Relaxed structures from a DFT study of the aqueous cleavage of the Al-O bond of [Al(OH)(H2O)4-OH2]²⁺ by water; 3 further explicit waters, water exchange

They can include metastable forms and fragments. Learned potentials proposed many of the starting structures.

The reactants' complex (1 Al, 19 H and 10 O atoms, charge +2, singlet), relaxed in B3LYP-D4 in a continuum of water:
30
pbc="F F F"
O -0.149 1.193 -1.945
Al 0.056 -0.528 -1.1
O -0.196 3.214 -0.322
O -1.411 -0.009 0.03
O 1.491 -0.866 -2.411
O -1.177 -1.166 -2.486
O 1.41 0.241 0.035
O -0.87 1.74 1.914
O 1.062 -0.025 2.619
O 0.122 -2.147 -0.333
O 0.002 -2.437 2.298
H 0.465 1.399 -2.668
H -0.455 2.82 0.544
H -0.2 2.017 -1.352
H -1.273 0.666 0.764
H -1.909 -0.746 0.418
H 1.332 -1.527 -3.105
H 2.387 -1.027 -2.069
H -1.648 -1.998 -2.315
H -1.811 -0.552 -2.892
H 1.352 0.13 1.035
H 1.684 1.158 -0.131
H -1.54 1.969 2.577
H -0.169 1.222 2.379
H 1.814 -0.016 3.23
H 0.666 -0.944 2.648
H 0.75 -2.779 -0.705
H -0.858 3.897 -0.508
H 0.001 -2.37 1.297
H -0.927 -2.529 2.556

The products' complex (1 Al, 19 H and 10 O atoms, charge +2, singlet), relaxed in B3LYP-D4 in a continuum of water:
30
pbc="F F F"
O 1.307 0.263 -0.514
Al 0.242 0.668 0.874
O -0.866 1.13 2.437
O 1.606 1.829 1.676
O -0.561 2.226 0.063
O -1.241 -0.394 0.299
O -1.258 1.811 -2.409
O -1.38 -0.955 -2.264
O 1.017 -2.043 -1.711
O 0.837 -0.82 1.93
O 0.8 -3.142 0.769
H 1.357 0.935 -1.206
H -1.183 2.041 2.555
H -0.623 0.791 3.315
H 1.619 2.029 2.627
H 2.527 1.704 1.393
H -0.861 2.115 -0.9
H -0.063 3.058 0.115
H -2.111 -0.256 0.704
H -1.375 -0.619 -0.672
H -1.352 0.832 -2.48
H -2.121 2.174 -2.663
H -0.537 -1.476 -2.288
H -2.081 -1.534 -2.6
H 1.221 -1.149 -1.284
H 1.756 -2.247 -2.303
H 1.702 -0.739 2.363
H 0.804 -1.745 1.504
H 0.87 -2.892 -0.187
H -0.053 -3.595 0.859

A reactant or product on its own (1 Al, 11 H and 6 O atoms, charge +2, singlet), relaxed in B3LYP-D4 in a continuum of water:
18
pbc="F F F"
O -1.109 1.636 -0.027
Al -0.111 0.176 -0.04
O 1.051 0.785 1.385
O 1.024 -1.413 -0.13
O -1.148 -0.876 1.239
O -1.103 -0.673 -1.466
O 1.149 0.913 -1.333
H -1.888 1.625 0.544
H 0.75 1.506 1.963
H 1.601 0.183 1.915
H 1.944 -1.338 -0.434
H 1.004 -2.067 0.589
H -1.218 -0.552 2.154
H -2.036 -1.173 0.975
H -0.722 -1.379 -2.015
H -1.686 -0.134 -2.028
H 1.677 1.684 -1.063
H 0.821 1.099 -2.23
